Relaxed structures: GaAs/AlP on AlP(001)

Each layer is strained to the substrate's lattice, and an alloy is one quasirandom cell.

A superlattice of the two layers (Al6As6Ga6P6), relaxed in r2SCAN:
24
Lattice="3.8629 0 0 0 3.8629 0 0 0 33.8204" pbc="T T T"
Ga 0 0 0.721
As 1.931 0 2.177
Ga 1.931 1.931 3.629
As 0 1.931 5.082
Ga 0 0 6.536
As 1.931 0 7.99
Ga 1.931 1.931 9.444
As 0 1.931 10.898
Ga 0 0 12.352
As 1.931 0 13.806
Ga 1.931 1.931 15.26
As 0 1.931 16.716
Al 0 0 18.174
P 1.931 0 19.539
Al 1.931 1.931 20.906
P 0 1.931 22.27
Al 0 0 23.635
P 1.931 0 25
Al 1.931 1.931 26.365
P 0 1.931 27.73
Al 0 0 29.095
P 1.931 0 30.459
Al 1.931 1.931 31.823
P 0 1.931 33.182
